Relaxed structures from a DFT study of Si on C's site at the extrinsic stacking fault on (111) in SiC (F-43m)

They can include metastable forms and reference structures, such as a clean host or a free molecule. Learned potentials proposed many of the starting structures, and made any amorphous part.

A guest at one site (C119Si121), relaxed in r2SCAN:
240
Lattice="9.2414 -5.3355 0 0 10.671 0 0 0 25.1666" pbc="T T T"
Si 7.701 -2.668 -0.002
Si 4.621 2.668 -0.002
Si 1.54 8.003 -0.002
Si 3.29 -0.121 0.084
Si 1.54 2.91 0.084
Si 9.031 5.214 0.084
C 4.631 -2.672 1.891
C 7.704 -2.67 1.886
C 6.17 -0.007 1.891
C 4.617 2.666 1.886
C 7.691 2.664 1.891
C 0.002 5.347 1.891
C 3.079 5.347 1.891
C 6.152 5.329 1.891
C 1.54 8.007 1.886
C 3.12 -0.023 1.953
C 1.54 2.714 1.953
C 9.201 5.313 1.953
Si 9.238 -3.555 2.525
Si 7.709 -0.89 2.518
Si 3.084 1.781 2.525
Si 6.156 1.772 2.518
Si 9.238 1.786 2.518
Si 4.613 4.446 2.518
Si 3.084 7.121 2.518
Si 6.165 7.107 2.518
Si 1.54 9.778 2.525
Si 4.648 -0.905 2.556
Si 7.674 4.431 2.556
Si 1.54 4.477 2.556
C 6.164 -3.56 4.406
C 1.54 -0.89 4.412
C 4.636 -0.898 4.431
C 7.705 -0.891 4.406
C -0.001 1.779 4.412
C 3.081 1.779 4.412
C 6.157 1.776 4.407
C 9.24 1.783 4.406
C 4.616 4.445 4.406
C 7.686 4.438 4.431
C 1.54 4.464 4.431
C 3.081 7.119 4.406
Si 3.083 -1.778 5.039
Si 6.171 -1.784 5.044
Si 1.54 0.889 5.035
Si 4.621 0.887 5.039
Si 7.701 0.889 5.031
Si 0.002 3.559 5.039
Si 3.078 3.559 5.039
Si 6.151 3.551 5.044
Si 9.238 3.558 5.039
Si 1.54 6.237 5.044
Si 4.621 6.225 5.031
Si 7.7 6.222 5.039
C 7.701 -4.447 6.923
C 3.081 -1.778 6.923
C 6.166 -1.781 6.926
C 1.54 0.889 6.921
C 4.621 0.889 6.923
C 7.701 0.889 6.918
C 0 3.558 6.923
C 3.08 3.558 6.923
C 6.155 3.554 6.926
C 1.54 6.231 6.926
C 4.62 6.225 6.918
C -0.001 8.893 6.923
Si 4.622 -2.668 7.546
Si 0 0 7.547
Si 3.08 0 7.547
Si 6.162 -0.001 7.546
Si 1.54 2.668 7.547
Si 7.699 2.667 7.546
Si 0 5.337 7.546
Si 3.08 5.337 7.546
Si 6.159 5.335 7.546
Si 7.703 -2.669 7.55
Si 4.618 2.667 7.55
Si 1.54 8.006 7.55
C 4.621 -2.668 9.43
C 7.702 -2.668 9.433
C 0 0 9.431
C 3.08 0 9.431
C 6.161 0 9.43
C 1.54 2.668 9.431
C 4.619 2.667 9.433
C 7.7 2.668 9.43
C 0 5.336 9.43
C 3.08 5.336 9.43
C 6.16 5.336 9.43
C 1.54 8.005 9.433
Si 6.161 -3.557 10.06
Si 1.54 -0.888 10.062
Si 4.621 -0.889 10.06
Si 7.701 -0.889 10.06
Si 0 1.778 10.062
Si 3.08 1.779 10.062
Si 6.16 1.779 10.06
Si 1.54 4.447 10.06
Si 4.62 4.446 10.06
Si 7.701 4.446 10.06
Si 0 7.115 10.06
Si 3.08 7.115 10.06
C 6.161 -3.557 11.949
C 4.621 -0.889 11.949
C 7.701 -0.889 11.949
C 6.161 1.779 11.949
C 1.54 4.447 11.949
C 4.62 4.447 11.949
C 7.701 4.446 11.949
C 0 7.114 11.949
C 3.08 7.114 11.949
C 1.54 -0.889 11.951
C 0 1.779 11.951
C 3.08 1.779 11.951
Si 4.62 -2.668 12.572
Si 7.7 -2.667 12.572
Si -0.001 0 12.573
Si 3.08 0 12.573
Si 6.161 0.001 12.572
Si 1.54 2.668 12.573
Si 4.621 2.668 12.572
Si 7.701 2.668 12.572
Si -0.001 5.336 12.572
Si 3.081 5.336 12.572
Si 6.16 5.336 12.572
Si 1.54 8.003 12.572
C 4.62 -2.668 14.455
C 7.7 -2.667 14.456
C -0.001 0 14.456
C 3.081 0 14.456
C 6.161 0.001 14.455
C 9.24 0 14.455
C 1.54 2.668 14.456
C 4.622 2.669 14.456
C 7.701 2.667 14.455
C 3.081 5.336 14.455
C 6.16 5.337 14.455
C 1.54 8.002 14.456
Si 7.7 -4.446 15.085
Si 3.08 -1.779 15.085
Si 6.158 -1.777 15.084
Si 9.24 -1.778 15.085
Si 1.54 0.889 15.085
Si 4.621 0.89 15.085
Si 7.701 0.889 15.088
Si 3.081 3.558 15.085
Si 6.163 3.559 15.084
Si 1.54 6.222 15.084
Si 4.62 6.225 15.087
Si 0 8.892 15.085
C 7.7 -4.444 16.974
C 6.155 -1.775 16.972
C 9.239 -1.778 16.974
C 1.54 0.889 16.975
C 4.622 0.891 16.974
C 7.701 0.889 16.98
C 3.083 3.557 16.974
C 6.167 3.561 16.972
C 1.54 6.218 16.972
C 4.621 6.225 16.98
C 0.001 8.891 16.974
C 3.079 8.891 16.974
Si 4.619 -2.667 17.603
Si 7.693 -2.663 17.59
Si 3.082 -0.001 17.595
Si 6.159 0.002 17.603
Si 1.54 2.67 17.595
Si 4.629 2.673 17.59
Si 7.703 2.669 17.603
Si -0.001 5.334 17.603
Si 3.081 5.334 17.603
Si 6.162 5.337 17.603
Si 9.24 5.335 17.595
Si 1.54 7.994 17.59
C 7.684 -2.658 19.466
C 3.082 -0.001 19.478
C 6.158 0.003 19.49
C 9.24 -0.004 19.49
C 1.54 2.67 19.478
C 4.638 2.678 19.466
C 7.705 2.669 19.49
C 3.082 5.332 19.49
C 6.163 5.339 19.49
C 9.24 5.335 19.478
C 1.54 7.984 19.466
C 4.617 8.004 19.49
Si 6.157 -3.554 20.116
Si 9.218 -3.543 20.077
Si 4.619 -0.888 20.118
Si 7.696 -0.888 20.116
Si 3.104 1.792 20.077
Si 6.164 1.782 20.116
Si 1.54 4.444 20.118
Si 4.625 4.448 20.116
Si 7.703 4.447 20.118
Si 0.001 7.109 20.116
Si 3.079 7.109 20.116
Si 1.54 9.754 20.077
C 9.201 -3.534 21.943
C 3.12 1.802 21.943
C 1.54 9.736 21.943
C 6.157 -3.554 22.006
C 4.62 -0.889 22.009
C 7.697 -0.887 22.006
C 6.165 1.781 22.006
C 1.54 4.446 22.009
C 4.625 4.448 22.006
C 7.702 4.447 22.009
C 0.001 7.109 22.006
C 3.08 7.109 22.006
Si 1.54 0.889 22.376
Si 6.162 -1.779 22.64
Si 9.239 -1.771 22.634
Si 4.628 0.888 22.634
Si 7.701 0.889 22.637
Si 3.083 3.564 22.634
Si 6.16 3.557 22.64
Si 9.237 3.551 22.634
Si 1.54 6.226 22.64
Si 4.621 6.225 22.637
Si 7.694 6.223 22.634
Si 3.085 8.887 22.634
C 6.167 -1.782 24.532
C 9.206 -1.714 24.531
Si 1.54 0.889 24.527
C 4.695 0.888 24.531
C 7.701 0.889 24.528
C 9.203 3.494 24.531
C 3.116 3.622 24.531
C 6.155 3.554 24.532
C 1.54 6.232 24.532
C 4.621 6.225 24.528
C 7.627 6.223 24.531
C 3.119 8.829 24.531
Si 6.2 -0.008 25.162
Si 9.229 0.038 25.162
Si 7.675 2.639 25.162
Si 6.122 5.327 25.162
Si 3.093 5.373 25.162
Si 4.647 7.974 25.162

A guest at one site (C119Si121), relaxed in r2SCAN:
240
Lattice="9.2414 -5.3355 0 0 10.671 0 0 0 25.1666" pbc="T T T"
C 4.627 -2.671 1.88
C 7.666 -2.603 1.88
Si 0 0 1.876
C 3.155 -0.001 1.88
C 6.161 0 1.877
C 7.663 2.605 1.88
C 1.576 2.733 1.88
C 4.615 2.665 1.88
C 0 5.343 1.88
C 3.081 5.336 1.877
C 6.087 5.334 1.88
C 1.579 7.941 1.88
Si 6.161 -3.556 2.513
Si 4.66 -0.897 2.51
Si 7.69 -0.851 2.51
Si 6.135 1.75 2.51
Si 3.081 1.779 2.513
Si 4.582 4.438 2.51
Si 1.553 4.484 2.51
Si 0 7.114 2.513
Si 3.107 7.085 2.51
Si 1.751 -1.01 2.599
Si 0.001 2.021 2.599
Si 7.492 4.325 2.599
C 6.165 -3.559 4.402
C 4.63 -0.896 4.406
C 7.703 -0.878 4.406
C 3.078 1.777 4.402
C 6.151 1.775 4.406
C 4.612 4.44 4.406
C 1.539 4.458 4.406
C 0 7.118 4.402
C 3.091 7.11 4.406
C 1.581 -0.912 4.468
C 0 1.825 4.468
C 7.662 4.424 4.468
Si 7.698 -4.444 5.04
Si 6.169 -1.778 5.034
Si 1.544 0.892 5.04
Si 4.617 0.883 5.034
Si 7.698 0.897 5.034
Si 3.073 3.557 5.034
Si 1.544 6.232 5.034
Si 4.625 6.219 5.034
Si 0 8.889 5.04
Si 3.108 -1.794 5.071
Si 6.134 3.542 5.071
Si 0 3.589 5.071
C 7.701 -4.445 6.927
C 3.096 -1.787 6.946
C 6.166 -1.78 6.922
C 1.541 0.89 6.927
C 4.618 0.887 6.922
C 7.701 0.894 6.922
C 6.146 3.549 6.946
C 0 3.575 6.946
C 3.077 3.556 6.922
C 1.541 6.23 6.922
C 4.625 6.222 6.922
C 0 8.892 6.927
Si 0 0 7.55
Si 6.161 0 7.546
Si 3.081 5.336 7.546
Si 4.631 -2.673 7.559
Si 7.704 -2.665 7.554
Si 3.082 -0.002 7.554
Si 1.539 2.67 7.554
Si 4.611 2.662 7.559
Si 7.699 2.669 7.554
Si 0 5.348 7.559
Si 6.16 5.333 7.554
Si 1.543 8.004 7.554
C 4.626 -2.67 9.44
C 7.702 -2.667 9.437
C 0 0 9.435
C 3.081 0 9.437
C 6.161 0 9.432
C 1.54 2.669 9.437
C 4.616 2.665 9.44
C 7.701 2.668 9.437
C 0 5.342 9.44
C 3.081 5.336 9.432
C 6.161 5.336 9.437
C 1.541 8.004 9.437
Si 6.164 -3.558 10.07
Si 1.541 -0.889 10.066
Si 4.622 -0.89 10.065
Si 7.702 -0.887 10.065
Si 0 1.779 10.066
Si 3.079 1.778 10.07
Si 6.16 1.778 10.065
Si 1.54 4.448 10.065
Si 4.62 4.446 10.065
Si 7.702 4.447 10.066
Si 0 7.117 10.07
Si 3.082 7.114 10.065
C 6.162 -3.557 11.958
C 1.541 -0.889 11.956
C 4.622 -0.889 11.955
C 7.702 -0.888 11.955
C 0 1.779 11.956
C 3.08 1.778 11.958
C 6.161 1.779 11.955
C 1.541 4.447 11.955
C 4.621 4.447 11.955
C 7.702 4.447 11.956
C 0 7.116 11.958
C 3.081 7.114 11.955
Si 4.622 -2.668 12.578
Si 7.702 -2.667 12.579
Si 0 0 12.578
Si 3.081 0 12.579
Si 6.161 0 12.578
Si 1.54 2.668 12.579
Si 4.621 2.668 12.578
Si 7.701 2.668 12.579
Si 0 5.336 12.578
Si 3.081 5.336 12.578
Si 6.161 5.336 12.579
Si 1.541 8.004 12.579
C 4.621 -2.667 14.462
C 7.702 -2.667 14.462
C 0.001 0 14.462
C 3.081 0.001 14.462
C 6.161 0 14.461
C 1.541 2.668 14.462
C 4.621 2.668 14.462
C 7.702 2.668 14.462
C 0.001 5.336 14.462
C 3.081 5.336 14.461
C 6.161 5.336 14.462
C 1.541 8.003 14.462
Si 7.701 -4.446 15.091
Si 3.081 -1.778 15.091
Si 6.161 -1.778 15.092
Si 1.541 0.89 15.091
Si 4.622 0.89 15.092
Si 7.702 0.889 15.092
Si 0.001 3.557 15.091
Si 3.081 3.558 15.092
Si 6.162 3.558 15.091
Si 1.541 6.225 15.092
Si 4.621 6.225 15.092
Si 0.001 8.893 15.091
C 7.701 -4.446 16.981
C 3.08 -1.777 16.979
C 6.16 -1.778 16.982
C 1.541 0.89 16.981
C 4.622 0.89 16.982
C 7.702 0.889 16.982
C 0.001 3.556 16.979
C 3.082 3.558 16.982
C 6.163 3.558 16.979
C 1.541 6.224 16.982
C 4.62 6.226 16.982
C 0.001 8.893 16.981
Si 4.618 -2.666 17.603
Si 7.701 -2.667 17.603
Si 0.001 0 17.603
Si 3.082 0.001 17.603
Si 6.161 0 17.607
Si 1.541 2.669 17.603
Si 4.624 2.67 17.603
Si 7.702 2.668 17.603
Si 0.001 5.333 17.603
Si 3.081 5.336 17.607
Si 6.161 5.336 17.603
Si 1.541 8.003 17.603
C 4.615 -2.664 19.485
C 7.7 -2.667 19.487
C 0.001 0.001 19.487
C 3.082 0.002 19.487
C 6.161 0.001 19.493
C 1.543 2.669 19.487
C 4.627 2.672 19.485
C 7.702 2.666 19.487
C 0.001 5.329 19.485
C 3.081 5.336 19.493
C 6.16 5.338 19.487
C 1.54 8.002 19.487
Si 6.153 -3.552 20.105
Si 1.542 -0.89 20.11
Si 4.62 -0.887 20.118
Si 7.701 -0.891 20.118
Si 0.001 1.781 20.11
Si 3.089 1.784 20.105
Si 6.164 1.78 20.118
Si 1.541 4.445 20.118
Si 4.623 4.448 20.118
Si 7.7 4.446 20.11
Si 0.001 7.105 20.105
Si 3.079 7.115 20.118
C 6.144 -3.547 21.982
C 1.542 -0.89 21.994
C 4.619 -0.886 22.006
C 7.7 -0.893 22.006
C 0 1.781 21.994
C 3.098 1.789 21.982
C 6.165 1.78 22.006
C 1.542 4.443 22.006
C 4.624 4.45 22.006
C 7.7 4.446 21.994
C 0 7.095 21.982
C 3.077 7.115 22.006
Si 7.678 -4.432 22.592
Si 3.079 -1.777 22.633
Si 6.157 -1.777 22.631
Si 1.564 0.903 22.592
Si 4.625 0.893 22.631
Si 7.703 0.885 22.631
Si 0 3.556 22.633
Si 3.086 3.559 22.631
Si 6.163 3.559 22.633
Si 1.54 6.221 22.631
Si 4.618 6.229 22.631
Si 0 8.866 22.592
C 7.662 -4.423 24.458
C 3.08 -1.778 24.525
C 6.157 -1.776 24.521
C 1.581 0.913 24.458
C 4.625 0.893 24.521
C 7.702 0.885 24.521
C 0 3.557 24.525
C 3.085 3.559 24.521
C 6.162 3.558 24.525
C 1.54 6.221 24.521
C 4.617 6.228 24.521
C 0 8.847 24.458
Si 0.001 0.001 24.891
Si 7.699 -2.66 25.149
Si 3.088 -0.001 25.149
Si 1.543 2.675 25.149
Si 7.697 2.663 25.149
Si 6.154 5.335 25.149
Si 1.546 7.998 25.149
Si 4.622 -2.668 25.155
Si 6.161 0 25.152
Si 4.621 2.668 25.155
Si 0 5.337 25.155
Si 3.081 5.336 25.152
